Relaxed structures from a DFT study of Cu on Si's site at the Si core of the basal 90° Shockley partial in SiC (P63mc)

They can include metastable forms and reference structures, such as a clean host or a free molecule. Learned potentials proposed many of the starting structures, and made any amorphous part.

The defect in the dipole's cell (C448CuSi447, charge +1), relaxed in r2SCAN:
896
Lattice="19.5527 -20.1928 -1.5565 17.7566 20.1928 1.5522 0 0 12.3107" pbc="T T T"
Si 8.975 -2.383 -0.185
C 8.889 -5.498 -0.064
C 17.561 -17.966 -0.015
Si 19.359 -17.343 -0.009
C 19.445 -15.451 -0.011
Si 15.932 -14.792 -0.01
Si 21.237 -14.826 -0.011
C 15.967 -12.903 -0.011
C 21.278 -12.924 -0.013
Si 14.206 -12.265 -0.012
Si 19.508 -12.289 -0.012
Si 24.85 -12.317 -0.019
C 14.205 -10.394 -0.013
C 19.519 -10.397 -0.011
C 24.863 -10.405 -0.014
Si 12.429 -9.782 -0.016
Si 17.742 -9.765 -0.012
Si 23.083 -9.762 -0.012
Si 28.432 -9.771 -0.016
C 12.413 -7.909 -0.02
C 17.722 -7.872 -0.01
C 23.077 -7.85 -0.008
C 28.44 -7.842 -0.01
Si 8.883 -7.346 -0.037
Si 14.173 -7.278 -0.012
Si 19.491 -7.242 -0.008
Si 24.859 -7.209 -0.008
Si 30.232 -7.219 -0.015
C 14.133 -5.402 -0.008
C 19.442 -5.351 -0.005
C 24.836 -5.294 -0.004
C 30.256 -5.3 -0.016
Si 10.645 -4.883 -0.019
Si 5.406 -4.809 -0.021
Si 15.878 -4.746 -0.004
Si 21.207 -4.711 -0.006
Si 32.074 -4.699 -0.009
Si 26.627 -4.631 0.014
C 10.654 -3.052 -0.008
C 5.486 -2.923 -0.018
C 15.781 -2.856 0.004
C 21.101 -2.814 -0.006
C 32.148 -2.788 -0.011
C 26.595 -2.692 0.048
Si 13.994 -2.252 0.005
Si 3.784 -2.237 0.011
Si 19.279 -2.201 -0.001
Si 24.708 -2.142 0.013
Si 30.356 -2.141 -0.013
C 13.794 -0.365 0.03
C 19.083 -0.315 0.004
C 24.446 -0.251 -0.009
C 35.989 -0.304 -0.003
C 30.597 -0.238 -0.017
C 4.047 -0.345 0.072
Si 5.928 0.243 0.124
Si 11.997 0.229 0.073
Cu 27.312 0.559 0.245
Si 9.408 0.205 1.203
C 8.07 -3.024 1.362
C 8.969 2.095 1.414
C 20.219 -17.981 1.533
Si 22.032 -17.364 1.536
C 22.112 -15.468 1.529
C 16.798 -15.433 1.526
Si 23.915 -14.855 1.522
Si 18.578 -14.808 1.527
C 13.325 -12.874 1.526
C 18.619 -12.913 1.527
C 23.949 -12.944 1.521
Si 16.855 -12.278 1.526
Si 22.175 -12.3 1.525
C 11.549 -10.401 1.524
C 16.859 -10.396 1.526
C 22.189 -10.399 1.527
C 27.538 -10.416 1.522
Si 9.773 -9.797 1.52
Si 15.085 -9.77 1.526
Si 20.407 -9.764 1.528
Si 25.759 -9.764 1.525
C 9.765 -7.934 1.509
C 15.065 -7.889 1.526
C 20.392 -7.864 1.53
C 25.76 -7.841 1.53
Si 11.53 -7.318 1.525
Si 16.826 -7.254 1.529
Si 22.168 -7.231 1.531
Si 27.546 -7.199 1.532
C 6.254 -5.451 1.515
C 11.511 -5.458 1.53
C 16.777 -5.369 1.533
C 22.124 -5.334 1.533
C 27.55 -5.277 1.541
Si 8.028 -4.872 1.456
Si 13.244 -4.783 1.53
Si 18.532 -4.726 1.534
Si 23.899 -4.686 1.533
Si 29.37 -4.661 1.532
C 2.881 -2.869 1.542
C 13.172 -2.893 1.544
C 18.424 -2.833 1.538
C 23.801 -2.784 1.531
C 29.424 -2.755 1.533
Si 6.37 -2.356 1.527
Si 11.399 -2.308 1.528
Si 16.619 -2.216 1.544
Si 21.962 -2.184 1.533
Si 33.103 -2.18 1.533
C 21.749 -0.295 1.527
C 33.338 -0.285 1.514
Si 19.926 0.329 1.538
Si 35.147 0.336 1.53
Si 29.798 0.431 1.54
Si 25.175 0.518 1.512
C 19.748 2.219 1.543
Si 5.177 2.794 1.545
Si 10.756 2.755 1.516
Si 16.164 2.821 1.547
Si 21.489 2.868 1.542
Si 31.832 2.901 1.546
C 5.244 4.694 1.536
C 10.69 4.657 1.532
C 16.075 4.711 1.543
C 21.408 4.75 1.543
C 31.912 4.785 1.541
Si 7.054 5.303 1.509
Si 12.472 5.312 1.54
Si 17.844 5.355 1.543
Si 23.157 5.406 1.546
Si 28.423 5.474 1.543
C 7.075 7.224 1.527
C 12.445 7.223 1.541
C 17.801 7.25 1.543
C 23.124 7.284 1.543
C 28.426 7.336 1.54
Si 10.655 7.847 1.538
Si 16.015 7.868 1.543
Si 21.345 7.89 1.542
Si 26.651 7.927 1.543
C 10.658 9.766 1.542
C 16.007 9.764 1.544
C 21.33 9.767 1.541
C 26.644 9.786 1.535
Si 14.229 10.399 1.544
Si 19.558 10.397 1.543
Si 24.867 10.391 1.538
C 14.248 12.308 1.546
C 19.57 12.288 1.544
C 24.865 12.257 1.534
Si 16.037 12.928 1.546
Si 21.345 12.902 1.541
C 16.089 14.824 1.549
C 21.386 14.783 1.543
Si 17.886 15.449 1.55
Si 27.614 -2.093 1.605
C 11.16 -0.419 1.594
C 1.333 -0.317 1.552
C 16.409 -0.331 1.561
Si 3.144 0.302 1.568
Si 14.582 0.285 1.585
C 3.345 2.193 1.551
C 14.392 2.177 1.552
C 24.969 2.344 1.563
C 30.052 2.309 1.55
Si 26.709 2.991 1.566
C 26.665 4.86 1.575
C 17.993 17.347 1.556
Si 16.244 17.992 1.554
C 6.742 -0.521 1.759
C 27.965 -0.278 1.857
C 8.275 -0.525 2.472
Si 8.807 -2.354 2.906
Si 8.882 -7.332 3.044
C 8.878 -5.473 3.019
Si 10.618 -4.826 3.05
C 24.428 -0.253 3.028
C 30.748 -0.238 3.004
Si 32.517 0.366 3.049
Si 7.941 2.717 2.972
C 7.953 4.638 3.026
C 17.561 -17.965 3.064
Si 19.356 -17.341 3.069
C 19.444 -15.449 3.067
Si 15.946 -14.777 3.066
Si 21.235 -14.825 3.066
C 15.974 -12.894 3.066
C 21.278 -12.923 3.065
Si 14.208 -12.269 3.066
Si 19.508 -12.289 3.066
Si 24.852 -12.319 3.058
C 14.207 -10.398 3.066
C 19.518 -10.397 3.067
C 24.864 -10.406 3.064
Si 12.432 -9.786 3.062
Si 17.741 -9.765 3.067
Si 23.082 -9.764 3.066
Si 28.432 -9.77 3.063
C 12.42 -7.92 3.059
C 17.721 -7.873 3.068
C 23.074 -7.853 3.07
C 28.44 -7.839 3.071
Si 14.175 -7.278 3.063
Si 19.49 -7.243 3.07
Si 24.855 -7.212 3.069
Si 30.231 -7.213 3.073
C 14.137 -5.402 3.065
C 19.44 -5.352 3.073
C 24.827 -5.303 3.072
C 30.254 -5.291 3.081
Si 5.406 -4.814 3.065
Si 15.878 -4.744 3.073
Si 21.205 -4.711 3.072
Si 32.077 -4.698 3.074
Si 26.613 -4.642 3.074
C 5.491 -2.937 3.073
C 10.576 -2.932 3.057
C 15.779 -2.851 3.081
C 21.097 -2.815 3.073
C 32.159 -2.797 3.079
C 26.552 -2.72 3.079
Si 3.779 -2.247 3.081
Si 13.986 -2.246 3.087
Si 19.277 -2.2 3.076
Si 24.687 -2.146 3.058
Si 30.381 -2.11 3.066
C 13.711 -0.364 3.142
C 3.964 -0.349 3.112
C 19.077 -0.315 3.073
C 35.987 -0.303 3.077
Si 5.761 0.24 3.148
Si 0.493 0.321 3.094
Si 17.266 0.312 3.087
Si 22.567 0.363 3.059
C 6.064 2.13 3.068
C 11.668 2.119 3.088
C 17.085 2.204 3.083
C 22.374 2.247 3.082
C 32.691 2.257 3.072
Si 13.46 2.781 3.091
Si 18.838 2.843 3.079
Si 24.093 2.926 3.104
Si 34.471 2.872 3.075
Si 29.269 3.016 3.095
C 13.382 4.679 3.082
C 18.749 4.729 3.08
C 24.04 4.796 3.092
C 29.298 4.865 3.08
Si 9.759 5.274 3.065
Si 15.162 5.333 3.083
Si 20.506 5.375 3.08
Si 31.067 5.447 3.08
Si 25.786 5.462 3.095
C 9.757 7.203 3.075
C 15.125 7.237 3.082
C 20.466 7.263 3.08
C 25.769 7.325 3.086
Si 7.976 7.855 3.069
Si 13.334 7.856 3.082
Si 18.685 7.879 3.081
Si 23.995 7.913 3.081
Si 29.31 7.931 3.079
C 13.332 9.763 3.083
C 18.672 9.766 3.081
C 23.982 9.778 3.077
Si 11.553 10.411 3.082
Si 16.898 10.398 3.082
Si 22.21 10.396 3.079
C 11.567 12.336 3.086
C 16.916 12.297 3.084
C 22.215 12.275 3.08
Si 13.363 12.946 3.085
Si 18.697 12.919 3.084
Si 23.989 12.874 3.072
C 13.405 14.85 3.087
C 18.748 14.809 3.086
Si 20.535 15.429 3.084
Si 15.215 15.464 3.088
C 15.314 17.365 3.091
Si 18.903 17.979 3.095
Si 11.827 0.22 3.189
C 27.531 2.39 3.151
Si 27.841 0.577 3.499
Si 8.339 0.214 4.295
C 8.056 -3.003 4.496
Si 29.948 0.547 4.495
C 8.796 2.08 4.503
C 20.215 -17.979 4.609
Si 22.028 -17.361 4.612
C 22.111 -15.467 4.604
C 16.798 -15.434 4.605
Si 23.914 -14.854 4.597
Si 18.579 -14.809 4.607
C 13.32 -12.883 4.604
C 18.619 -12.914 4.606
C 23.949 -12.943 4.597
Si 16.855 -12.278 4.606
Si 22.175 -12.3 4.603
C 11.55 -10.401 4.601
C 16.859 -10.396 4.607
C 22.188 -10.399 4.605
C 27.537 -10.418 4.598
Si 9.774 -9.796 4.595
Si 15.084 -9.77 4.604
Si 20.408 -9.764 4.606
Si 25.759 -9.764 4.603
C 9.767 -7.936 4.582
C 15.064 -7.887 4.604
C 20.393 -7.862 4.609
C 25.759 -7.839 4.608
Si 11.53 -7.315 4.588
Si 16.826 -7.254 4.607
Si 22.169 -7.229 4.609
Si 27.543 -7.194 4.611
C 6.255 -5.457 4.597
C 11.509 -5.452 4.582
C 16.777 -5.368 4.611
C 22.127 -5.329 4.612
C 27.532 -5.26 4.621
Si 8.02 -4.863 4.556
Si 13.251 -4.794 4.604
Si 18.531 -4.726 4.613
Si 23.903 -4.68 4.611
Si 29.332 -4.616 4.607
C 2.882 -2.863 4.622
C 13.187 -2.914 4.615
C 18.424 -2.831 4.617
C 23.812 -2.772 4.611
C 29.324 -2.635 4.606
Si 11.418 -2.361 4.628
Si 6.373 -2.297 4.609
Si 16.621 -2.216 4.62
Si 21.958 -2.178 4.611
Si 33.114 -2.178 4.606
C 1.343 -0.317 4.645
C 16.424 -0.33 4.627
C 21.721 -0.293 4.593
C 33.336 -0.283 4.598
Si 14.608 0.287 4.643
Si 19.91 0.329 4.609
Si 35.14 0.338 4.613
Si 25.107 0.39 4.624
C 3.358 2.187 4.636
C 14.408 2.18 4.625
C 19.733 2.219 4.618
C 24.96 2.288 4.639
C 30.14 2.397 4.618
Si 10.687 2.682 4.6
Si 5.197 2.78 4.629
Si 16.172 2.823 4.623
Si 21.471 2.868 4.618
Si 31.887 2.944 4.615
C 10.657 4.616 4.611
C 5.251 4.684 4.616
C 16.079 4.712 4.62
C 21.399 4.752 4.619
C 31.937 4.814 4.617
C 26.658 4.853 4.64
Si 7.061 5.289 4.588
Si 12.455 5.292 4.617
Si 17.846 5.356 4.62
Si 23.143 5.421 4.618
Si 28.422 5.464 4.624
C 7.077 7.216 4.604
C 12.437 7.212 4.618
C 17.803 7.251 4.62
C 23.117 7.294 4.618
C 28.424 7.329 4.62
Si 10.652 7.848 4.615
Si 16.016 7.868 4.62
Si 21.34 7.894 4.619
Si 26.65 7.93 4.619
C 10.657 9.766 4.618
C 16.008 9.764 4.621
C 21.327 9.77 4.619
C 26.644 9.787 4.612
Si 14.23 10.401 4.62
Si 19.556 10.398 4.62
Si 24.867 10.394 4.614
C 14.249 12.309 4.622
C 19.569 12.288 4.622
C 24.866 12.262 4.611
Si 16.038 12.929 4.623
Si 21.344 12.902 4.62
C 16.09 14.825 4.625
C 21.384 14.782 4.621
Si 17.887 15.451 4.626
C 17.994 17.35 4.633
Si 16.244 17.993 4.631
Si 27.372 -2.079 4.657
C 6.591 -0.402 4.689
Si 3.17 0.297 4.669
Si 26.664 3 4.652
C 11.031 -0.532 4.838
C 26.853 -0.245 4.81
C 9.486 -0.552 5.513
Si 8.975 -2.383 5.971
C 17.559 -17.966 6.146
Si 19.358 -17.343 6.149
C 19.445 -15.451 6.146
Si 15.934 -14.792 6.142
Si 21.237 -14.827 6.145
C 15.966 -12.904 6.143
C 21.278 -12.925 6.143
Si 14.203 -12.27 6.142
Si 19.509 -12.289 6.144
Si 24.85 -12.317 6.136
C 14.204 -10.398 6.142
C 19.519 -10.397 6.145
C 24.863 -10.405 6.141
Si 12.43 -9.781 6.139
Si 17.742 -9.765 6.145
Si 23.082 -9.762 6.144
Si 28.433 -9.773 6.138
C 12.413 -7.909 6.135
C 17.722 -7.872 6.146
C 23.075 -7.85 6.147
C 28.442 -7.844 6.143
Si 8.883 -7.346 6.119
Si 14.173 -7.277 6.143
Si 19.491 -7.242 6.148
Si 24.856 -7.21 6.148
Si 30.233 -7.218 6.136
C 8.889 -5.498 6.092
C 14.134 -5.401 6.148
C 30.257 -5.297 6.131
Si 10.645 -4.882 6.136
Si 5.406 -4.809 6.134
Si 32.077 -4.698 6.141
C 10.655 -3.052 6.148
C 5.485 -2.923 6.137
C 32.155 -2.791 6.137
Si 30.375 -2.118 6.121
C 24.255 -0.261 6.138
C 30.664 -0.224 6.079
Si 32.492 0.372 6.119
C 11.696 2.121 6.144
Si 7.952 2.72 6.091
Si 24.059 2.949 6.149
C 7.956 4.641 6.126
Si 9.759 5.278 6.145
Si 7.976 7.855 6.146
C 19.441 -5.35 6.151
C 24.828 -5.296 6.155
Si 15.879 -4.745 6.151
Si 21.205 -4.708 6.152
Si 26.616 -4.641 6.178
C 15.783 -2.854 6.16
C 21.097 -2.81 6.154
C 26.561 -2.705 6.229
Si 13.995 -2.252 6.161
Si 3.784 -2.237 6.167
Si 19.276 -2.198 6.157
Si 24.65 -2.127 6.178
C 13.797 -0.365 6.186
C 4.046 -0.345 6.228
C 19.079 -0.311 6.162
C 35.977 -0.303 6.157
Si 11.998 0.229 6.229
Si 0.48 0.323 6.171
Si 17.258 0.312 6.172
Si 22.503 0.355 6.151
C 6.094 2.139 6.185
C 17.08 2.203 6.166
C 22.35 2.248 6.155
C 32.693 2.256 6.152
C 27.507 2.374 6.199
Si 13.473 2.793 6.155
Si 18.836 2.841 6.162
Si 34.475 2.87 6.156
Si 29.265 2.965 6.157
C 13.387 4.686 6.157
C 18.748 4.728 6.16
C 24.028 4.814 6.152
C 29.29 4.831 6.162
Si 15.165 5.336 6.158
Si 20.505 5.375 6.16
Si 31.061 5.435 6.154
Si 25.776 5.469 6.163
C 9.758 7.205 6.152
C 15.127 7.238 6.159
C 20.466 7.263 6.159
C 25.767 7.328 6.159
Si 13.336 7.855 6.156
Si 18.685 7.879 6.16
Si 23.991 7.915 6.157
Si 29.31 7.932 6.156
C 13.334 9.762 6.158
C 18.672 9.766 6.16
C 23.982 9.779 6.154
Si 11.555 10.407 6.157
Si 16.898 10.398 6.16
Si 22.209 10.396 6.157
C 11.572 12.327 6.16
C 16.916 12.298 6.162
C 22.215 12.275 6.157
Si 13.366 12.943 6.162
Si 18.697 12.92 6.161
Si 23.989 12.872 6.152
C 13.411 14.846 6.164
C 18.748 14.811 6.164
Si 20.535 15.432 6.163
Si 15.218 15.464 6.165
C 15.321 17.364 6.168
Si 18.904 17.98 6.176
Si 5.928 0.243 6.279
Si 27.174 0.561 6.457
Si 9.409 0.205 7.358
C 8.07 -3.024 7.518
Si 8.028 -4.872 7.612
Si 29.932 0.405 7.643
Si 25.085 0.559 7.597
C 8.97 2.095 7.569
C 20.217 -17.982 7.69
Si 22.031 -17.364 7.693
C 22.112 -15.469 7.685
C 16.793 -15.435 7.682
Si 23.915 -14.855 7.678
Si 18.576 -14.809 7.683
C 13.321 -12.884 7.681
C 18.617 -12.914 7.682
C 23.949 -12.944 7.677
Si 16.852 -12.281 7.682
Si 22.175 -12.3 7.681
C 11.55 -10.401 7.678
C 16.858 -10.398 7.682
C 22.189 -10.399 7.683
C 27.538 -10.417 7.677
Si 9.773 -9.797 7.676
Si 15.084 -9.771 7.681
Si 20.407 -9.764 7.684
Si 25.759 -9.765 7.68
C 9.765 -7.934 7.665
C 15.065 -7.889 7.681
C 20.392 -7.863 7.686
C 25.761 -7.842 7.685
Si 11.531 -7.318 7.68
Si 16.826 -7.254 7.685
Si 22.168 -7.23 7.687
Si 27.549 -7.207 7.686
C 6.254 -5.451 7.671
C 11.511 -5.458 7.685
C 16.777 -5.368 7.689
C 22.123 -5.332 7.691
C 27.558 -5.287 7.692
Si 13.244 -4.783 7.686
Si 18.532 -4.725 7.691
Si 23.896 -4.683 7.694
Si 29.382 -4.678 7.684
C 2.879 -2.869 7.697
C 13.172 -2.893 7.699
C 18.424 -2.83 7.697
C 23.789 -2.781 7.704
C 29.451 -2.774 7.683
Si 6.37 -2.356 7.682
Si 11.399 -2.308 7.683
Si 16.62 -2.215 7.702
Si 21.952 -2.176 7.7
Si 33.099 -2.182 7.684
Si 27.657 -2.135 7.717
C 11.16 -0.419 7.749
C 1.329 -0.317 7.708
C 16.412 -0.33 7.721
C 21.722 -0.29 7.71
C 28.199 -0.266 7.73
C 33.304 -0.282 7.681
Si 3.142 0.302 7.724
Si 14.583 0.285 7.743
Si 19.915 0.33 7.709
Si 35.134 0.338 7.693
C 3.343 2.193 7.707
C 14.393 2.177 7.708
C 19.738 2.22 7.703
C 30.079 2.286 7.692
C 24.907 2.405 7.698
Si 5.177 2.794 7.7
Si 10.757 2.755 7.672
Si 16.165 2.821 7.705
Si 21.477 2.869 7.701
Si 31.853 2.901 7.687
Si 26.642 3.043 7.703
C 5.244 4.694 7.691
C 10.69 4.657 7.687
C 16.075 4.711 7.7
C 21.402 4.752 7.701
C 31.914 4.781 7.694
C 26.658 4.879 7.707
Si 7.054 5.303 7.664
Si 12.473 5.312 7.696
Si 17.845 5.354 7.7
Si 23.146 5.416 7.702
Si 28.423 5.472 7.694
C 7.075 7.224 7.682
C 12.445 7.223 7.696
C 17.802 7.25 7.699
C 23.119 7.291 7.698
C 28.426 7.332 7.695
Si 10.655 7.847 7.693
Si 16.015 7.868 7.699
Si 21.342 7.893 7.698
Si 26.65 7.933 7.695
C 10.658 9.765 7.696
C 16.007 9.763 7.699
C 21.328 9.769 7.697
C 26.645 9.789 7.689
Si 14.229 10.398 7.699
Si 19.557 10.398 7.698
Si 24.866 10.392 7.693
C 14.249 12.307 7.701
C 19.569 12.289 7.7
C 24.865 12.258 7.689
Si 16.037 12.928 7.701
Si 21.345 12.903 7.697
C 16.089 14.825 7.704
C 21.385 14.784 7.698
Si 17.885 15.45 7.705
C 17.991 17.348 7.712
Si 16.241 17.993 7.708
C 6.742 -0.521 7.915
C 8.276 -0.525 8.627
Si 8.808 -2.354 9.061
Si 7.941 2.716 9.127
C 17.553 -17.966 9.223
Si 19.354 -17.342 9.226
C 19.442 -15.451 9.223
Si 15.937 -14.787 9.221
Si 21.234 -14.825 9.222
C 15.968 -12.902 9.221
C 21.277 -12.924 9.22
Si 14.206 -12.27 9.221
Si 19.507 -12.289 9.222
Si 24.852 -12.319 9.213
C 14.206 -10.399 9.219
C 19.518 -10.397 9.223
C 24.865 -10.406 9.219
Si 12.432 -9.786 9.217
Si 17.741 -9.766 9.222
Si 23.083 -9.763 9.222
Si 28.432 -9.773 9.218
C 12.419 -7.92 9.214
C 17.721 -7.873 9.224
C 23.076 -7.851 9.224
C 28.442 -7.844 9.226
Si 8.882 -7.333 9.199
Si 14.175 -7.279 9.218
Si 19.491 -7.243 9.225
Si 24.858 -7.212 9.224
Si 30.234 -7.223 9.228
C 8.878 -5.474 9.175
C 14.136 -5.402 9.221
C 19.441 -5.351 9.229
C 24.834 -5.299 9.226
C 30.261 -5.305 9.235
Si 5.406 -4.815 9.22
Si 10.618 -4.826 9.205
Si 15.878 -4.744 9.228
Si 21.205 -4.71 9.231
Si 32.08 -4.705 9.228
Si 26.625 -4.647 9.219
C 5.491 -2.937 9.228
C 10.576 -2.933 9.212
C 15.778 -2.851 9.237
C 21.097 -2.814 9.239
C 32.161 -2.797 9.233
C 26.59 -2.716 9.207
Si 3.779 -2.247 9.236
Si 13.985 -2.246 9.243
Si 19.278 -2.2 9.239
Si 24.707 -2.127 9.209
Si 30.383 -2.15 9.234
C 19.081 -0.314 9.246
C 35.978 -0.303 9.237
C 24.465 -0.23 9.208
C 30.672 -0.246 9.228
Si 22.593 0.366 9.229
Si 32.515 0.376 9.234
Si 27.578 0.579 9.214
C 6.064 2.13 9.223
C 11.668 2.119 9.243
C 17.086 2.204 9.243
C 22.372 2.25 9.241
C 32.679 2.256 9.235
C 27.498 2.392 9.234
Si 13.46 2.781 9.247
Si 18.84 2.843 9.241
Si 34.47 2.872 9.235
Si 29.263 2.986 9.214
C 7.953 4.638 9.182
C 13.382 4.679 9.237
C 18.751 4.729 9.24
C 24.035 4.815 9.25
C 29.289 4.837 9.23
Si 9.759 5.274 9.221
Si 15.162 5.333 9.239
Si 20.508 5.376 9.24
Si 31.06 5.436 9.231
Si 25.779 5.477 9.245
C 9.758 7.203 9.23
C 15.125 7.236 9.238
C 20.467 7.264 9.238
C 25.767 7.335 9.234
Si 7.976 7.855 9.224
Si 13.335 7.856 9.237
Si 18.686 7.879 9.237
Si 23.992 7.916 9.237
Si 29.31 7.932 9.233
C 13.333 9.763 9.238
C 18.672 9.766 9.237
C 23.981 9.779 9.233
Si 11.553 10.41 9.235
Si 16.898 10.398 9.238
Si 22.209 10.397 9.235
C 11.568 12.335 9.237
C 16.916 12.298 9.24
C 22.215 12.276 9.235
Si 13.364 12.945 9.239
Si 18.697 12.919 9.239
Si 23.989 12.874 9.228
C 13.405 14.849 9.24
C 18.748 14.81 9.242
Si 20.534 15.43 9.24
Si 15.215 15.465 9.242
C 15.311 17.368 9.246
C 13.71 -0.365 9.298
C 3.965 -0.349 9.266
Si 5.761 0.24 9.303
Si 11.827 0.22 9.344
Si 0.49 0.321 9.252
Si 17.268 0.312 9.251
Si 24.079 2.95 9.253
Si 18.901 17.979 9.251
Si 8.339 0.214 10.45
C 9.766 -7.937 10.738
Si 11.529 -7.316 10.744
C 11.509 -5.453 10.737
Si 8.02 -4.863 10.711
C 8.056 -3.003 10.651
C 27.133 -0.251 10.702
C 8.796 2.08 10.659
Si 7.061 5.289 10.744
C 20.217 -17.98 10.763
Si 22.029 -17.361 10.767
C 22.111 -15.467 10.759
C 16.791 -15.436 10.761
Si 23.914 -14.854 10.752
Si 18.575 -14.81 10.762
C 13.326 -12.875 10.76
C 18.617 -12.915 10.761
C 23.949 -12.943 10.752
Si 16.852 -12.281 10.761
Si 22.175 -12.299 10.758
C 11.55 -10.401 10.756
C 16.858 -10.398 10.761
C 22.189 -10.399 10.76
C 27.538 -10.418 10.754
Si 9.773 -9.799 10.751
Si 15.084 -9.77 10.759
Si 20.408 -9.763 10.761
Si 25.759 -9.764 10.758
C 15.064 -7.887 10.759
C 20.395 -7.861 10.763
C 25.76 -7.841 10.763
Si 16.825 -7.254 10.762
Si 22.172 -7.228 10.764
Si 27.544 -7.197 10.764
C 6.255 -5.457 10.752
C 16.776 -5.369 10.766
C 22.133 -5.327 10.767
C 27.537 -5.265 10.77
Si 13.25 -4.794 10.76
Si 18.531 -4.727 10.768
Si 23.911 -4.676 10.766
Si 29.342 -4.64 10.764
C 2.883 -2.864 10.777
C 13.186 -2.915 10.77
C 18.421 -2.834 10.774
C 23.835 -2.765 10.766
C 29.35 -2.678 10.761
Si 11.418 -2.362 10.783
Si 6.374 -2.297 10.765
Si 16.62 -2.217 10.776
Si 21.977 -2.18 10.77
Si 33.109 -2.182 10.769
Si 27.452 -2.098 10.776
C 6.591 -0.402 10.844
C 1.346 -0.318 10.798
C 16.422 -0.331 10.785
C 21.769 -0.294 10.77
C 33.317 -0.283 10.773
Si 3.171 0.297 10.823
Si 14.606 0.287 10.799
Si 19.932 0.33 10.778
Si 35.138 0.337 10.777
Si 25.267 0.443 10.776
Si 30.01 0.532 10.754
C 3.359 2.187 10.791
C 14.408 2.18 10.781
C 19.746 2.219 10.781
C 24.986 2.308 10.77
C 30.071 2.352 10.773
Si 10.687 2.682 10.755
Si 5.197 2.78 10.784
Si 16.172 2.824 10.78
Si 21.486 2.867 10.78
Si 31.862 2.928 10.774
Si 26.686 3.018 10.819
C 10.657 4.616 10.766
C 5.251 4.684 10.771
C 16.079 4.713 10.777
C 21.406 4.751 10.78
C 31.917 4.796 10.773
C 26.662 4.872 10.766
Si 12.455 5.292 10.773
Si 17.846 5.356 10.777
Si 23.151 5.419 10.784
Si 28.425 5.468 10.778
C 7.078 7.216 10.76
C 12.437 7.212 10.773
C 17.803 7.251 10.776
C 23.12 7.293 10.779
C 28.428 7.331 10.771
Si 10.653 7.847 10.77
Si 16.016 7.869 10.776
Si 21.343 7.893 10.777
Si 26.652 7.927 10.774
C 10.658 9.766 10.773
C 16.007 9.764 10.776
C 21.328 9.77 10.774
C 26.644 9.785 10.768
Si 14.229 10.4 10.776
Si 19.557 10.398 10.776
Si 24.868 10.393 10.77
C 14.248 12.309 10.778
C 19.569 12.288 10.777
C 24.866 12.262 10.766
Si 16.038 12.929 10.778
Si 21.344 12.901 10.775
C 16.088 14.826 10.781
C 21.384 14.782 10.777
Si 17.886 15.451 10.782
C 17.991 17.351 10.789
Si 16.24 17.993 10.787
C 11.03 -0.532 10.993
C 9.486 -0.553 11.669
Si 7.952 2.72 12.247
Si 0.486 0.322 12.324
Si 17.259 0.311 12.325
Si 22.587 0.364 12.308
Si 32.487 0.374 12.309
C 6.095 2.139 12.34
C 11.695 2.121 12.299
C 17.084 2.203 12.321
C 22.389 2.247 12.316
C 32.668 2.255 12.311
C 27.507 2.494 12.333
Si 13.472 2.793 12.31
Si 18.84 2.841 12.318
Si 24.111 2.927 12.311
Si 34.464 2.87 12.315
Si 29.224 2.995 12.335
C 7.956 4.641 12.281
C 13.387 4.686 12.312
C 18.75 4.728 12.316
C 24.048 4.795 12.317
C 29.304 4.857 12.314
Si 9.759 5.278 12.3
Si 15.164 5.336 12.313
Si 20.508 5.374 12.316
Si 31.061 5.445 12.316
Si 25.798 5.452 12.327
C 9.758 7.205 12.308
C 15.126 7.238 12.314
C 20.467 7.262 12.315
C 25.774 7.319 12.316
Si 7.976 7.855 12.302
Si 13.336 7.855 12.311
Si 18.685 7.879 12.315
Si 23.998 7.91 12.315
Si 29.312 7.931 12.311
C 13.334 9.761 12.313
C 18.672 9.766 12.315
C 23.984 9.776 12.31
Si 11.555 10.406 12.314
Si 16.898 10.398 12.316
Si 22.211 10.394 12.313
C 11.572 12.325 12.318
C 16.916 12.298 12.317
C 22.216 12.273 12.312
Si 13.366 12.943 12.319
Si 18.697 12.919 12.317
Si 23.99 12.871 12.307
C 13.41 14.847 12.322
C 18.748 14.81 12.319
Si 20.535 15.432 12.319
Si 15.218 15.464 12.322
C 15.317 17.366 12.326
Si 18.904 17.98 12.331
